Relaxed structures from a DFT study of gaseous TiCl4(OMe2); name: tetrachloro(dimethyl ether)titanium

They can include metastable forms and fragments. An ion may have rearranged or come apart. Learned potentials proposed many of the starting structures.

The neutral form of TiCl4(OMe2) (2 C, 4 Cl, 6 H, 1 O and 1 Ti atoms, singlet), relaxed in ωB97X-D3(BJ):
14
pbc="F F F"
Ti 1.774 -0.181 0.547
Cl 2.291 -0.933 -1.443
Cl 1.181 1.927 0.816
Cl 3.815 0.067 1.273
Cl 1.158 -1.698 2.001
C -0.736 0.312 -1.438
O -0.395 -0.33 -0.203
C -1.458 -0.168 0.745
H -0.84 1.399 -1.282
H 0.065 0.112 -2.156
H -1.684 -0.107 -1.812
H -1.192 -0.723 1.65
H -1.591 0.901 0.983
H -2.387 -0.577 0.317

The cation of TiCl4(OMe2) (2 C, 4 Cl, 6 H, 1 O and 1 Ti atoms, charge +1, doublet), relaxed in ωB97X-D3(BJ):
14
pbc="F F F"
Ti 1.542 -0.427 0.426
Cl 2.338 -1.23 -1.373
Cl 1.441 1.847 0.883
Cl 3.508 0.463 1.294
Cl 1.236 -1.954 1.873
C -0.712 0.37 -1.462
O -0.374 -0.232 -0.177
C -1.46 -0.105 0.788
H -0.87 1.449 -1.321
H 0.122 0.183 -2.147
H -1.624 -0.117 -1.832
H -1.155 -0.623 1.704
H -1.642 0.962 0.984
H -2.35 -0.585 0.36

The anion of TiCl4(OMe2) (2 C, 4 Cl, 6 H, 1 O and 1 Ti atoms, charge -1, doublet), relaxed in ωB97X-D3(BJ):
14
pbc="F F F"
Ti 1.759 -0.185 0.552
Cl 2.29 -1.091 -1.512
Cl 1.124 2.037 0.812
Cl 3.907 0.138 1.336
Cl 1.103 -1.837 2.037
C -0.729 0.317 -1.442
O -0.427 -0.332 -0.214
C -1.464 -0.147 0.741
H -0.819 1.406 -1.286
H 0.096 0.106 -2.132
H -1.674 -0.086 -1.85
H -1.176 -0.7 1.643
H -1.578 0.925 0.977
H -2.412 -0.549 0.339

The neutral form of TiCl3(OMe2) (2 C, 3 Cl, 6 H, 1 O and 1 Ti atoms, doublet), relaxed in ωB97X-D3(BJ):
13
pbc="F F F"
Ti -1.185 -0.683 1.256
Cl -0.388 -2.716 1.779
Cl -2.822 -0.488 -0.244
Cl -1.092 0.745 2.987
C 0.377 1.452 -0.216
O 0.315 0.041 0.061
C 0.814 -0.78 -1.01
H -0.27 1.687 -1.076
H 0.023 1.971 0.683
H 1.42 1.729 -0.428
H 0.185 -0.641 -1.904
H 0.766 -1.82 -0.666
H 1.856 -0.498 -1.221

The cation of TiCl3(OMe2) (2 C, 3 Cl, 6 H, 1 O and 1 Ti atoms, charge +1, singlet), relaxed in ωB97X-D3(BJ):
13
pbc="F F F"
Ti -1.076 -0.703 1.225
Cl -0.044 -2.353 2.08
Cl -2.775 -1.358 0.129
Cl -1.586 0.758 2.681
C 0.559 1.517 -0.15
O 0.13 0.119 -0.071
C 0.623 -0.721 -1.164
H 0.17 1.942 -1.085
H 0.14 2.034 0.72
H 1.657 1.536 -0.123
H 0.238 -0.317 -2.11
H 0.242 -1.738 -0.999
H 1.721 -0.716 -1.132

The anion of TiCl3(OMe2) (2 C, 3 Cl, 6 H, 1 O and 1 Ti atoms, charge -1, triplet), relaxed in ωB97X-D3(BJ):
13
pbc="F F F"
Ti -0.36 -1.537 1.091
Cl -2.238 -0.155 1.707
Cl 1.482 -1.619 2.636
Cl -0.771 -3.296 -0.498
C 0.847 1.183 0.349
O 0.451 -0.015 -0.312
C -0.405 0.219 -1.426
H 1.41 1.829 -0.349
H -0.039 1.716 0.734
H 1.488 0.882 1.189
H -1.331 0.72 -1.096
H 0.118 0.838 -2.178
H -0.65 -0.765 -1.848
